Relaxed structures: amorphous SiO2/HfO2 with an oxide layer of 50% Pr and 50% Sr

Each slab has the added oxide between SiO2 below and HfO2 above. Learned potentials melted, quenched and relaxed it. DFT then relaxed only its middle, for up to 12 steps.

A slab (Hf24O106Pr4Si24Sr4), relaxed in r2SCAN:
162
Lattice="10.5 0 0 0 10.5 0 0 0 29" pbc="T T F"
O 7.487 4.775 5.146
O 4.785 4.361 5.256
O 6.222 2.207 5.419
O 2.153 3.563 5.616
O 9.976 4.324 5.58
O 9.567 6.902 5.612
Si 6.265 3.812 5.705
O 1.538 8.068 5.832
O 0.274 1.742 5.905
Si 8.825 5.439 5.909
O 9.984 9.557 6.001
O 6.051 10.086 5.979
O 8.296 1.01 6.072
Si 0.625 3.317 6.15
Si 3.409 4.463 6.139
O 2.889 5.972 6.16
O 4.306 8.141 6.236
Si 10.488 8.053 6.35
Si 6.728 1.001 6.402
Si 9.77 0.587 6.493
Si 2.859 7.511 6.6
Si 5.507 8.925 6.982
O 6.395 3.799 7.325
O 8.242 5.737 7.396
O 6.797 7.999 7.42
O 0.604 3.731 7.704
O 3.838 4.085 7.673
O 6.477 1.127 8.03
O 0.049 7.833 8.001
O 9.853 0.628 8.1
Si 7.15 6.618 8.213
O 2.609 7.785 8.184
Si 5.287 4.387 8.335
O 4.895 9.647 8.3
O 5.663 5.964 8.401
Si 1.266 8.125 9.003
Si 5.779 0.226 9.174
Si 0.566 3.359 9.301
O 1.268 9.689 9.396
Si 0.201 0.442 9.498
O 1.074 1.834 9.605
O 7.687 6.832 9.729
O 9.495 3.315 9.768
O 5.391 3.878 9.82
O 4.917 1.292 10.07
O 1.388 4.477 10.13
O 6.614 9.864 10.211
O 1.096 7.141 10.273
O 3.508 6.154 10.564
O 9.757 0.043 10.732
Si 5.588 2.603 10.732
O 7.225 2.382 10.881
Si 1.992 5.822 10.884
Pr 4.789 8.013 11.031
Si 8.67 3.238 11.157
Si 7.858 6.328 11.267
O 8.285 4.776 11.474
O 6.311 6.268 11.897
Pr 7.867 0.221 12.034
O 3.063 8.974 11.958
O 4.927 2.934 12.156
O 8.819 7.197 12.153
Sr 0.314 8.498 12.241
O 9.304 2.533 12.429
O 1.599 5.824 12.456
O 6.337 8.965 12.745
O 1.417 0.078 13.218
Si 2.664 9.582 13.421
Si 5.88 5.986 13.487
Si 5.661 2.926 13.597
O 4.364 6.369 13.64
O 6.566 1.575 13.704
O 6.338 4.419 13.809
Sr 9.041 5.281 14.143
Si 7.078 8.574 14.113
O 8.566 9.345 14.097
O 2.033 8.283 14.231
O 3.936 10.222 14.162
Sr 0.539 1.931 14.316
O 6.954 6.929 14.333
Hf 2.359 6.077 14.394
O 4.672 2.601 14.82
O 2.667 4.219 15.016
O 0.44 6.294 15.014
Hf 5.267 0.59 15.266
O 6.486 9.393 15.396
O 8.802 1.996 15.569
O 0.019 0.029 15.946
Hf 8.426 10.471 16.067
O 8.203 4.834 16.299
Pr 0.643 8.213 16.293
O 2.847 6.823 16.362
Hf 3.478 3.091 16.485
O 1.64 2.288 16.708
O 4.079 1.028 16.752
O 6.747 0.965 16.805
Hf 7.602 3.088 16.766
O 8.782 8.742 17.078
O 5.521 3.531 17.314
Hf 0.72 0.871 17.706
O 2.799 4.632 17.794
Si 3.327 6.215 17.772
O 1.847 9.76 17.817
O 9.154 0.53 18.141
O 4.951 6.326 18.079
O 8.666 3.19 18.407
Sr 9.035 5.604 18.607
O 0.038 7.715 18.75
Pr 5.154 0.481 18.809
O 2.734 7.079 18.996
O 3.721 2.376 19.119
Hf 8.942 9.002 19.088
O 0.546 2.097 19.343
Hf 5.289 3.673 19.325
O 7.383 7.654 19.317
Hf 1.881 3.592 19.523
Hf 1.804 8.722 19.534
O 6.641 2.201 19.608
Hf 8.608 1.719 19.736
Hf 5.736 6.849 19.81
O 6.763 5.123 19.91
O 0.411 4.79 19.967
O 3.592 9.749 19.989
O 0.122 9.955 20.012
O 7.483 10.331 19.952
O 3.777 4.819 20.1
O 1.924 3.404 21.61
O 5.427 3.401 21.609
O 8.921 3.403 21.608
O 1.929 8.654 21.615
O 5.422 8.652 21.608
O 8.923 8.652 21.611
O 1.924 0.681 21.807
O 5.422 0.68 21.807
O 8.924 0.679 21.805
O 1.925 5.932 21.805
O 5.425 5.929 21.803
O 8.925 5.931 21.805
Hf 0.173 4.819 22.093
Hf 3.674 4.817 22.091
Hf 7.173 4.817 22.092
Hf 0.174 10.069 22.096
Hf 3.673 10.067 22.096
Hf 7.172 10.067 22.093
Hf 1.924 2.154 23.195
Hf 5.423 2.155 23.196
Hf 8.923 2.155 23.193
Hf 1.926 7.403 23.197
Hf 5.425 7.404 23.193
Hf 8.924 7.404 23.196
O 0.173 1.01 23.62
O 3.672 1.008 23.622
O 7.174 1.009 23.618
O 3.675 3.449 23.567
O 0.171 3.451 23.566
O 7.174 3.451 23.569
O 0.175 6.258 23.619
O 3.675 6.256 23.618
O 7.175 6.258 23.617
O 0.173 8.7 23.571
O 3.677 8.699 23.573
O 7.171 8.7 23.568

A slab (Hf24O106Pr4Si24Sr4), relaxed in r2SCAN:
162
Lattice="10.5 0 0 0 10.5 0 0 0 29" pbc="T T F"
O 8.751 1.072 5.081
O 0.899 1.515 5.198
O 9.747 3.645 5.288
O 7.981 8.925 5.358
O 6.188 0.344 5.559
O 3.649 1.097 5.613
O 9.071 6.394 5.565
Si 9.928 2.061 5.668
Si 7.746 10.481 5.798
O 7.373 4.471 5.937
Si 8.949 4.845 6.07
Si 2.13 1.106 6.196
Si 8.864 7.868 6.24
O 10.311 8.581 6.319
Si 5.07 1.144 6.411
O 5.533 2.681 6.577
O 1.906 10.106 6.773
Si 6.373 3.944 7.088
O 9.815 1.931 7.297
O 2.064 2.247 7.329
O 8.029 0.079 7.404
O 5.334 5.141 7.429
Si 0.784 9.171 7.456
O 9.45 4.824 7.627
O 8.181 7.773 7.725
O 4.922 0.519 7.911
O 1.421 7.861 8.142
Si 9.256 0.728 8.236
O 7.304 3.575 8.381
O 10.433 10.126 8.468
O 3.167 4.187 8.578
Si 4.35 5.271 8.697
Si 2.384 2.801 8.793
O 3.718 6.763 8.777
Si 8.517 4.522 8.928
Si 7.808 7.468 9.247
Si 2.323 7.408 9.414
Si 4.684 0.935 9.463
O 7.954 5.899 9.498
O 3.281 1.758 9.644
O 1.018 3.001 9.556
O 8.789 1.137 9.709
O 6.27 7.769 9.704
O 5.227 4.828 9.977
O 5.825 1.84 10.168
O 9.279 3.942 10.221
O 8.751 8.306 10.265
O 2.365 8.788 10.28
O 4.558 10.083 10.284
O 1.69 6.304 10.429
Si 0.146 3.387 10.829
Si 8.974 1.185 11.315
Si 5.855 7.661 11.269
Si 3.511 9.348 11.278
Si 5.084 4.898 11.583
O 10.354 2.001 11.654
O 4.344 7.992 11.662
Si 6.176 1.999 11.762
Si 8.516 8.687 11.836
O 7.789 2.084 11.914
O 1.009 4.269 11.861
O 3.512 5.064 11.867
Si 1.976 5.636 11.915
O 6.052 6.175 11.937
O 9.021 10.231 12.016
O 6.863 8.64 12.099
O 5.603 3.498 12.27
O 5.624 0.828 12.644
O 3.116 10.18 12.574
O 9.047 7.665 12.903
Sr 2.307 2.187 13.076
O 1.655 6.454 13.221
Hf 4.562 10.4 14.215
O 3.033 4.085 14.482
O 5.458 5.527 14.529
Pr 6.717 7.441 14.508
O 4.244 1.835 14.633
Pr 10.296 7.079 14.784
O 4.61 8.221 14.759
O 1.212 1.108 14.931
Hf 5.344 3.586 14.89
O 6.223 9.978 15.183
Pr 3.248 6.374 15.321
O 7.242 3.06 15.412
O 1.547 8.277 15.385
Sr 8.292 0.582 15.616
O 8.531 8.444 15.623
O 9.562 4.898 15.882
O 3.594 10.237 16.039
Hf 1.502 10.129 16.174
Pr 2.336 2.926 16.379
O 4.639 3.906 16.657
O 1.55 5.214 16.906
Hf 5.129 9.13 16.931
Hf 8.374 3.518 17.133
Si 10.446 5.39 17.217
O 9.596 1.915 17.295
O 10.034 6.963 17.32
O 6.529 7.453 17.308
O 10.269 9.796 17.282
O 3.725 7.676 17.463
O 1.778 0.941 17.706
Hf 8.334 8.474 17.675
O 6.935 9.972 17.686
O 6.934 2.125 17.938
O 7.066 4.701 18.071
O 9.951 4.401 18.363
O 3.382 2.779 18.479
Hf 5.346 3.364 18.492
O 4.452 9.962 18.669
Hf 10.338 0.922 18.883
Hf 6.541 6.246 19.247
O 8.841 9.948 19.262
Hf 7.138 0.716 19.389
Hf 3.132 0.933 19.368
Sr 0.106 8.155 19.363
Hf 3.386 8.213 19.357
O 8.259 7.288 19.494
O 1.971 9.685 19.523
O 4.985 4.912 19.574
Sr 2.181 4.56 19.744
O 5.228 1.74 19.903
O 8.698 1.862 19.901
O 1.939 6.966 19.901
O 1.408 1.934 19.981
O 5.177 7.547 19.973
O 3.382 0.58 21.574
O 6.886 0.578 21.575
O 10.38 0.584 21.577
O 3.38 5.828 21.579
O 6.881 5.829 21.577
O 10.388 5.835 21.582
O 3.383 3.106 21.771
O 6.885 3.105 21.771
O 10.383 3.112 21.768
O 3.383 8.354 21.773
O 6.885 8.355 21.771
O 10.385 8.361 21.77
Hf 1.631 1.994 22.057
Hf 5.133 1.992 22.058
Hf 8.635 1.993 22.06
Hf 1.633 7.242 22.065
Hf 5.133 7.241 22.062
Hf 8.635 7.244 22.061
Hf 3.382 4.577 23.162
Hf 6.884 4.576 23.16
Hf 10.384 4.578 23.163
Hf 3.384 9.828 23.159
Hf 6.885 9.828 23.16
Hf 10.384 9.831 23.161
O 1.632 0.623 23.529
O 5.133 0.621 23.531
O 8.632 0.621 23.535
O 1.633 5.872 23.541
O 5.132 5.87 23.535
O 8.631 5.87 23.532
O 1.631 3.429 23.586
O 5.134 3.429 23.585
O 8.635 3.429 23.588
O 1.633 8.682 23.589
O 5.134 8.68 23.585
O 8.635 8.68 23.588

A slab (Hf24O106Pr4Si24Sr4), relaxed in r2SCAN:
162
Lattice="10.5 0 0 0 10.5 0 0 0 30" pbc="T T F"
O 8.5 3.417 5.34
O 6.526 1.433 5.859
Si 7.221 2.867 6.26
O 3.839 0.305 6.428
O 5.876 3.805 6.473
Si 9.366 3.855 6.73
Si 5.399 0.698 6.825
O 0.466 3.497 6.95
O 9.153 5.465 6.882
O 6.089 9.77 7.093
O 1.533 9.385 7.28
Si 2.679 0.043 7.576
O 8.234 2.994 7.612
O 3.312 3.668 7.573
O 7.688 7.738 7.67
O 1.906 1.447 7.808
Si 4.943 3.433 7.784
Si 1.785 3.06 7.875
O 5.182 1.82 8.015
Si 8.811 6.591 8.003
O 10.291 7.312 8.195
Si 6.584 8.789 8.26
Si 1.046 8.331 8.458
O 2.461 7.602 8.902
O 5.242 8.067 8.883
O 3.459 9.999 8.922
O 5.672 4.279 8.963
O 8.081 5.749 9.201
O 7.314 9.8 9.309
O 1.367 3.552 9.371
Si 3.756 8.474 9.454
O 0.505 9.265 9.672
Si 6.951 4.723 9.891
O 7.593 3.399 10.616
Si 7.988 9.869 10.748
O 8.588 0.86 10.797
Si 2.042 4.107 10.756
O 3.366 5.112 10.836
O 8.839 8.48 10.781
Si 10.439 8.607 11.049
O 6.139 5.569 11.051
O 3.934 8.721 11.063
O 0.625 7.208 11.297
O 4.327 0.945 11.367
O 2.512 2.713 11.416
O 0.811 4.757 11.51
Si 8.128 2.213 11.592
Si 4.706 5.124 11.836
Si 3.868 10.028 12.046
O 4.917 3.513 12.133
O 7.139 9.617 12.128
Si 3.858 2.289 12.171
O 9.465 2.743 12.31
Si 0.334 6.021 12.403
O 10.442 9.492 12.383
O 2.385 10.153 12.628
O 6.966 1.635 12.659
O 9.278 5.86 12.805
Sr 7.248 7.113 12.918
O 4.716 6.06 13.122
Si 6.476 0.162 13.215
O 4.974 10.001 13.255
Si 0.987 10.095 13.463
Si 10.423 2.59 13.61
O 3.535 1.902 13.726
O 1.344 3.386 13.71
O 0.274 1.017 13.809
O 1.129 6.274 13.773
Si 2.59 2.903 14.695
O 6.941 10.475 14.738
O 9.575 3.162 14.848
O 1.216 9.306 14.818
O 3.582 4.055 15.134
Pr 9.661 5.524 15.238
Pr 3.067 6.363 15.226
O 8.17 7.265 15.187
O 3.993 8.369 15.753
O 1.936 2.044 15.873
Sr 6.008 3.754 16.162
Si 6.941 0.488 16.32
Pr 3.002 10.315 16.253
O 7.611 1.918 16.447
Sr 10.064 8.553 16.482
Sr 6.186 7.814 16.631
O 1.042 5.99 16.694
Pr 10.08 2.061 16.847
O 4.85 5.727 16.876
O 5.427 0.36 16.964
O 8.191 4.766 16.956
O 8.025 9.947 17.015
O 0.803 0.065 17.275
O 10.442 3.696 18.525
Hf 1.246 5.458 18.642
O 2.943 6.657 18.609
O 3.042 1.232 18.736
O 6.172 3.896 18.69
O 2.93 4.1 18.741
O 6.552 6.475 18.743
Hf 8.086 5.194 18.846
Hf 4.591 5.42 18.816
O 9.792 6.32 18.753
O 3.004 9.316 18.765
O 9.934 9.044 18.909
O 6.353 9.098 18.88
Hf 8.186 10.217 19.079
Hf 1.28 0.005 19.211
Hf 4.802 0.1 19.232
O 9.582 1.203 19.196
O 6.759 1.113 19.42
Hf 2.948 2.748 20.253
Hf 10.167 2.821 20.335
Hf 2.938 7.885 20.271
Hf 6.264 2.819 20.361
O 1.204 6.721 20.366
Hf 9.91 7.668 20.384
Hf 6.447 7.753 20.398
O 1.256 1.546 20.522
O 8.227 3.745 20.54
O 4.67 6.764 20.456
O 4.64 1.573 20.605
O 8.162 6.635 20.663
O 1.217 4.065 20.804
O 4.646 4.077 20.789
O 1.238 9.229 20.812
O 8.162 9.244 20.832
O 4.663 9.316 20.815
O 2.94 2.865 22.469
O 6.437 2.869 22.472
O 9.943 2.873 22.467
O 2.942 8.117 22.46
O 6.441 8.121 22.464
O 9.941 8.122 22.468
O 2.943 0.144 22.662
O 6.443 0.148 22.657
O 9.943 0.149 22.654
O 2.941 5.391 22.656
O 6.443 5.396 22.659
O 9.94 5.4 22.665
Hf 1.192 9.531 22.946
Hf 4.693 9.53 22.946
Hf 8.193 9.532 22.947
Hf 1.188 4.28 22.951
Hf 4.691 4.276 22.95
Hf 8.192 4.283 22.953
Hf 9.943 1.616 24.049
Hf 2.942 6.864 24.044
Hf 6.442 6.867 24.047
Hf 2.942 1.614 24.053
Hf 6.443 1.614 24.052
Hf 9.942 6.87 24.053
O 1.188 2.908 24.425
O 4.687 2.909 24.429
O 8.194 2.908 24.423
O 1.194 8.16 24.419
O 4.691 8.159 24.418
O 8.191 8.161 24.421
O 1.19 0.466 24.475
O 4.695 0.467 24.474
O 8.193 0.466 24.475
O 1.194 5.718 24.476
O 4.692 5.718 24.47
O 8.19 5.719 24.481

A slab (Hf24O106Pr4Si24Sr4), relaxed in r2SCAN:
162
Lattice="10.5 0 0 0 10.5 0 0 0 29" pbc="T T F"
O 8.848 3.365 5.131
O 1.021 2.878 5.152
O 9.662 0.844 5.282
O 3.728 3.622 5.317
O 1.872 5.429 5.338
O 8.934 8.699 5.279
O 8.555 5.945 5.361
O 5.6 1.878 5.62
O 6.349 4.383 5.613
Si 10.038 2.383 5.671
Si 2.183 3.877 5.747
Si 7.954 4.515 5.878
O 3.03 7.819 5.966
Si 8.817 10.15 6.014
Si 5.149 3.364 6.065
Si 9.135 7.288 6.08
O 4.617 9.996 6.134
O 7.244 10.468 6.13
Si 1.817 6.752 6.294
O 0.26 7.228 6.258
Si 5.798 0.552 6.51
Si 4.233 8.568 6.801
O 5.679 7.827 6.996
O 10.024 2.492 7.299
O 2.139 3.711 7.368
O 8.223 7.359 7.439
O 8.171 4.303 7.493
O 9.385 9.998 7.515
O 4.959 3.397 7.693
O 2.187 6.271 7.805
O 5.723 0.973 8.092
Si 9.48 3.697 8.241
Si 6.803 7.678 8.165
O 0.044 4.913 8.344
O 3.749 8.803 8.315
O 1.15 9.013 8.312
Si 1.66 4.864 8.4
O 2.487 0.946 8.635
Si 10.202 9.527 8.796
Si 5.411 2.368 8.863
Si 2.532 9.758 8.857
O 6.356 6.427 9.086
O 6.891 8.992 9.092
Si 2.599 2.263 9.726
O 9.181 3.124 9.696
O 2.12 3.864 9.675
O 9.329 8.541 9.745
O 6.614 2.819 9.796
O 0.099 0.172 9.96
O 4.213 2.269 9.978
Si 7.842 8.901 10.44
O 2.483 9.661 10.477
Si 7.889 3.409 10.63
Si 6.643 6.204 10.672
O 7.71 5.001 10.805
Si 1.303 0.143 11.043
O 1.894 1.679 11.103
O 7.391 7.531 11.231
O 5.234 5.894 11.399
O 7.795 10.13 11.409
O 7.924 2.686 12.029
O 1.004 10.056 12.538
Pr 5.772 1.86 12.78
O 0.35 3.967 12.818
O 3.198 4.852 12.922
Si 4.749 5.303 12.857
O 2.934 8.274 13.237
O 5.767 4.131 13.27
O 3.322 0.435 13.447
Sr 9 9.859 13.475
Pr 1.046 5.936 13.599
Si 2.27 9.725 13.592
Pr 2.063 2.717 13.834
O 4.95 6.562 13.94
Pr 9.014 3.281 14.043
O 7.476 1.076 14.063
O 0.056 1.509 14.49
Si 3.874 7.639 14.489
O 0.014 7.965 14.543
O 4.582 2.184 14.745
O 9.089 5.501 14.733
O 7.563 8.4 14.991
O 4.554 8.921 15.23
O 1.922 9.768 15.209
O 1.27 4.342 15.34
O 2.711 6.868 15.304
Hf 9.033 7.204 15.617
Hf 4.016 0.547 15.687
Si 7.364 1.228 15.698
O 7.296 2.806 15.9
O 6.08 0.287 16.091
O 2.271 1.711 16.098
Sr 5.582 4.432 16.079
Hf 0.396 0.643 16.343
O 8.739 0.597 16.356
Hf 1.521 7.988 16.584
Hf 6.305 8.585 16.63
O 0.116 6.61 16.985
Hf 0.524 4.658 17.106
O 5.107 7.1 17.144
O 0.203 9.34 17.185
O 9.428 3.628 17.424
O 8.005 7.522 17.371
O 3.824 0.406 17.714
O 4.237 3.313 17.667
O 0.827 1.156 18.216
Hf 2.592 2.211 18.165
O 2.513 7.751 18.182
O 1.711 3.958 18.397
O 6.314 9.592 18.375
O 6.678 4.423 18.534
Sr 8.428 0.239 18.82
Hf 8.426 3.661 19.131
Hf 4.421 7.183 19.116
O 6.314 1.822 19.335
Hf 5.045 0.241 19.396
Hf 5.141 3.586 19.424
Hf 8.199 7.179 19.366
O 6.349 7.161 19.461
Sr 1.204 9.456 19.691
O 9.047 5.416 19.831
O 3.704 1.911 19.897
O 4.089 5.364 19.855
O 9.154 8.81 19.915
O 9.058 2.068 19.984
O 3.944 9.029 19.961
O 5.227 0.178 21.602
O 10.474 0.176 21.583
O 5.225 3.677 21.601
O 10.474 3.671 21.586
O 5.227 7.173 21.601
O 10.475 7.176 21.584
O 2.699 0.175 21.789
O 7.946 0.172 21.786
O 2.7 3.671 21.792
O 7.945 3.673 21.78
O 2.701 7.176 21.791
O 7.946 7.172 21.777
Hf 3.817 1.922 22.087
Hf 9.063 1.923 22.064
Hf 3.818 5.424 22.085
Hf 9.065 5.422 22.064
Hf 3.815 8.925 22.084
Hf 9.063 8.922 22.063
Hf 1.222 0.172 23.172
Hf 6.482 0.171 23.184
Hf 1.226 3.67 23.174
Hf 6.482 3.672 23.181
Hf 1.226 7.173 23.172
Hf 6.484 7.17 23.179
O 10.432 1.922 23.539
O 10.433 5.423 23.539
O 10.43 8.928 23.538
O 2.374 1.92 23.609
O 5.188 1.927 23.561
O 7.63 1.923 23.597
O 2.372 5.423 23.601
O 5.186 5.424 23.561
O 7.631 5.422 23.595
O 2.371 8.923 23.605
O 5.186 8.925 23.556
O 7.63 8.917 23.598

A slab (Hf24O106Pr4Si24Sr4), relaxed in r2SCAN:
162
Lattice="10.5 0 0 0 10.5 0 0 0 30" pbc="T T F"
O 0.058 4.29 5.473
O 0.013 8.662 5.465
O 8.322 10.027 5.544
O 9.067 2.102 5.581
O 1.52 6.485 5.716
O 8.272 7.332 5.739
O 2.605 4.09 5.838
O 2.578 8.879 5.805
O 6.614 1.457 5.862
O 8.034 4.657 5.935
Si 9.26 3.594 6.142
Si 9.034 8.709 6.114
Si 8.101 0.973 6.218
Si 1.323 4.971 6.213
Si 1.286 8.006 6.193
O 4.821 10.1 6.228
O 4.25 2.17 6.322
O 4.728 7.453 6.359
Si 5.319 1.043 6.718
O 4.949 4.838 6.66
Si 8.076 6.075 6.742
Si 3.943 8.838 6.655
Si 3.852 3.66 6.75
Si 5.199 6.271 7.365
O 6.773 6.34 7.626
O 9.126 8.83 7.739
O 8.233 0.871 7.84
O 9.481 3.463 7.759
O 1.112 4.947 7.841
O 9.29 6.03 7.824
O 1.049 8.034 7.806
O 3.565 8.89 8.234
O 5.707 0.946 8.308
O 3.523 3.583 8.31
Si 10.117 4.784 8.463
Si 10.39 8.672 8.742
O 4.507 6.543 8.812
Si 7.152 0.854 9.059
O 1.491 1.993 9.087
O 0.343 10.099 9.399
Si 3.908 7.888 9.512
Si 2.608 3.124 9.58
O 10.03 7.624 9.853
O 7.314 2.137 10.024
O 9.999 4.654 10.039
O 7.506 10.038 9.952
Si 0.688 1.012 10.119
O 5.059 8.705 10.299
O 3.682 2.295 10.493
O 1.947 4.313 10.505
Sr 6.637 4.907 10.532
O 9.857 1.79 10.591
O 2.958 7.277 10.694
Si 8.416 2.141 11.289
Si 0.55 4.775 11.341
Si 9.412 7.232 11.288
O 1.692 0.823 11.418
O 8.05 6.462 11.35
Si 7.871 9.823 11.523
Si 3.229 1.367 11.756
Si 4.981 9.191 11.847
O 4.238 0.115 11.915
O 4.748 5.535 11.884
O 0.155 6.308 11.878
O 9.054 8.774 11.906
O 8.048 3.484 12.006
O 8.19 0.772 12.178
Si 3.611 6.67 12.158
O 6.527 9.355 12.322
O 0.321 3.807 12.571
O 4.275 8.073 12.752
O 3.221 2.267 13.066
O 2.653 6.028 13.28
Pr 4.603 4.117 13.894
Sr 8.578 4.726 14.028
Pr 1.095 2.332 14.244
O 6.939 6.569 14.405
Sr 7.837 8.947 14.494
O 6.54 3.2 14.713
O 10.247 9.714 14.83
O 2.645 3.928 15.329
O 4.492 6.047 15.407
Hf 2.381 6.167 15.422
O 2.28 8.118 15.405
O 9.932 3.215 15.593
O 0.271 6.253 15.562
Si 6.001 6.672 15.72
O 4.443 1.369 15.775
O 7.427 0.334 15.97
Hf 0.218 8.326 16.047
O 1.856 1.278 16.221
Hf 6.313 1.971 16.225
O 5.867 8.252 16.201
Pr 3.51 9.761 16.555
O 8.802 8.392 16.73
Sr 9.776 0.875 16.762
Hf 3.2 2.641 16.899
O 6.699 5.762 16.866
O 5.052 3.376 17.321
Pr 10.207 4.615 17.371
O 2.152 6.183 17.526
O 1.094 9.37 17.537
Hf 7.198 9.283 17.68
O 7.475 2.806 17.788
O 5.484 10.442 17.918
O 1.784 3.623 18.034
Hf 6.41 4.569 18.406
O 8.355 0.17 18.589
O 3.263 1.508 18.815
O 8.491 5.41 18.833
O 3.458 9.066 18.843
O 10.011 2.417 18.887
O 4.723 5.417 19.089
O 7.171 8.053 19.227
Hf 2.845 5.544 19.26
O 10.376 7.704 19.428
Hf 1.528 8.828 19.405
Hf 1.349 2.197 19.539
Hf 7.975 1.835 19.571
Hf 4.491 0.119 19.679
Hf 8.655 7.03 19.93
O 1.357 0.165 20.196
O 6.308 0.767 20.328
O 6.947 3.743 20.317
O 2.24 3.908 20.381
O 2.252 7.077 20.512
O 8.535 1.606 21.488
O 0.605 2.108 21.569
O 3.617 10.121 21.561
O 0.252 5.397 21.835
O 8.466 6.425 21.879
O 8.638 9.255 21.935
O 5.049 5.639 21.995
O 5.953 9.013 22.076
Hf 1.557 3.808 22.241
Hf 6.983 0.359 22.344
Hf 1.842 0.462 22.276
Hf 6.541 4.12 22.262
O 5.846 2.199 22.417
Hf 1.448 7.069 22.498
O 0.991 9.038 22.613
O 2.869 2.358 22.768
Hf 7.12 7.542 23.024
Hf 9.54 2.044 23.186
O 2.485 5.264 23.247
O 8.174 3.539 23.308
Hf 9.329 5.352 23.404
Hf 4.328 9.179 23.479
Hf 9.713 9.322 23.645
O 7.051 5.615 23.71
O 3.032 7.592 23.705
O 0.361 0.594 23.797
Hf 4.455 1.949 23.849
O 0.136 3.732 23.829
Hf 4.339 5.852 23.81
O 8.363 0.5 23.852
O 10.412 7.012 23.89
O 3.134 0.241 24.009
O 5.647 0.26 23.97
O 5.417 7.565 24.243
O 4.786 3.899 24.324
O 8.179 8.3 24.417

A slab (Hf24O106Pr4Si24Sr4), relaxed in r2SCAN:
162
Lattice="10.5 0 0 0 10.5 0 0 0 29" pbc="T T F"
O 4.976 3.59 5.201
O 7.311 4.863 5.253
O 5.118 6.359 5.262
O 6.064 8.851 5.314
O 5.819 0.955 5.403
O 8.28 0.032 5.534
O 8.697 2.614 5.508
O 0.345 1.408 5.58
O 3.318 1.573 5.68
Si 5.746 4.946 5.718
O 3.46 8.271 5.917
Si 6.719 10.214 5.938
Si 4.845 2.131 5.953
O 9.864 5.05 6.011
Si 5.002 7.804 5.991
Si 9.296 1.217 6.084
Si 8.514 4.124 6.065
Si 1.825 1.175 6.258
O 1.703 10.051 6.263
O 1.164 7.209 6.469
Si 2.095 8.552 6.743
Si 0.31 5.913 7.043
O 5.679 4.941 7.35
O 1.847 2.175 7.546
O 5.481 2.404 7.463
O 7.958 3.794 7.562
O 5.318 7.782 7.591
O 6.62 9.999 7.576
O 9.252 0.925 7.713
O 1.253 4.799 7.775
Si 6.4 3.652 8.034
O 9.771 6.56 8.068
O 2.117 8.838 8.342
Si 1.799 3.466 8.524
Si 5.643 9.071 8.525
O 8.858 8.914 8.742
O 4.357 10.012 8.843
Si 8.937 0.03 9.045
O 3.289 3.626 9.075
Si 9.185 7.429 9.28
O 6.48 3.509 9.649
O 7.803 6.623 9.579
Si 3.062 9.209 9.588
O 7.614 0.435 9.921
O 1.085 2.824 9.862
O 10.171 0.512 9.999
O 9.096 2.988 9.983
O 6.222 8.613 9.967
O 3.362 7.714 10.129
Si 10.325 2.052 10.532
Pr 3.527 1.956 10.603
Si 6.648 7.169 10.56
Si 7.727 3.381 10.683
O 5.383 6.204 10.694
O 10.009 7.591 10.676
O 2.554 10.201 10.742
Si 3.979 6.807 11.319
Si 6.907 0.677 11.373
O 5.331 0.79 11.359
O 7.825 4.695 11.593
O 3.167 5.47 11.719
O 7.381 2.24 11.789
O 0.001 2.063 12.1
O 7.327 7.24 12.064
Si 10.398 7.509 12.264
O 1.444 7.294 12.521
O 4.29 7.814 12.528
O 3.619 3.06 12.643
O 7.524 10.279 12.569
Si 8.015 5.878 12.657
O 9.615 6.151 12.86
Si 3.079 4.542 13.046
Pr 2.454 9.262 13.118
O 10.026 8.718 13.31
Sr 5.965 3.108 13.6
O 1.578 4.546 13.711
O 7.186 5.451 13.964
O 4.163 5.055 14.186
Si 7.522 10.486 14.212
O 2.033 0.767 14.289
Pr 0.227 2.093 14.286
Sr 5.61 7.492 14.457
O 6.251 0.884 14.604
O 9.046 0.401 14.717
O 7.49 8.989 14.905
O 9.544 4.239 15.003
Hf 0.444 5.684 14.964
O 3.563 8.712 15.15
Hf 9.51 8.747 15.311
O 9.033 6.841 15.427
O 0.957 7.659 15.644
Sr 4.011 0.632 15.802
Hf 7.903 5.083 15.876
O 6.522 3.652 15.988
Pr 4.34 4.556 16.387
O 1.427 4.713 16.437
O 6.283 6.183 16.756
Hf 2.49 8.365 16.857
O 1.724 10.196 17.015
O 10.025 2.277 17.107
O 3.94 2.578 17.436
O 9.475 9.565 17.386
O 9.402 5.292 17.559
O 4.251 9.428 17.609
O 3.877 6.427 17.7
Hf 0.309 0.677 17.953
Hf 0.42 3.902 17.988
Hf 5.844 6.293 18.7
O 1.76 7.667 18.661
O 1.482 2.098 18.803
O 7.32 7.619 18.984
O 6.882 10.422 18.966
O 2.035 4.518 19.1
Sr 7.585 2.458 19.174
O 7.162 4.913 19.2
Hf 8.573 9.341 19.19
Hf 3.32 2.784 19.273
Hf 8.826 6.016 19.341
Hf 5.061 9.72 19.268
Hf 2.831 6.301 19.414
O 9.677 0.57 19.655
O 4.535 4.535 19.686
O 4.445 1.033 19.816
O 9.896 4.343 19.805
O 4.652 7.71 19.835
O 9.737 7.792 19.847
O 3.287 2.608 21.462
O 8.538 2.604 21.461
O 3.29 6.101 21.457
O 8.537 6.106 21.457
O 3.287 9.617 21.454
O 8.536 9.616 21.453
O 0.563 2.606 21.66
O 5.813 2.603 21.651
O 0.56 6.103 21.654
O 5.811 6.099 21.657
O 0.56 9.607 21.65
O 5.81 9.602 21.654
Hf 4.694 0.853 21.943
Hf 9.944 0.856 21.945
Hf 4.695 4.349 21.948
Hf 9.946 4.352 21.948
Hf 4.7 7.851 21.944
Hf 9.947 7.856 21.941
Hf 2.031 2.604 23.048
Hf 7.278 2.6 23.043
Hf 2.032 6.103 23.039
Hf 7.283 6.1 23.042
Hf 2.031 9.607 23.038
Hf 7.283 9.604 23.039
O 3.32 0.856 23.416
O 8.569 0.852 23.418
O 3.322 4.354 23.42
O 8.57 4.355 23.417
O 3.324 7.856 23.41
O 8.575 7.857 23.41
O 0.878 0.853 23.472
O 6.127 0.853 23.468
O 6.13 4.348 23.473
O 0.882 4.357 23.474
O 0.885 7.855 23.462
O 6.136 7.851 23.469
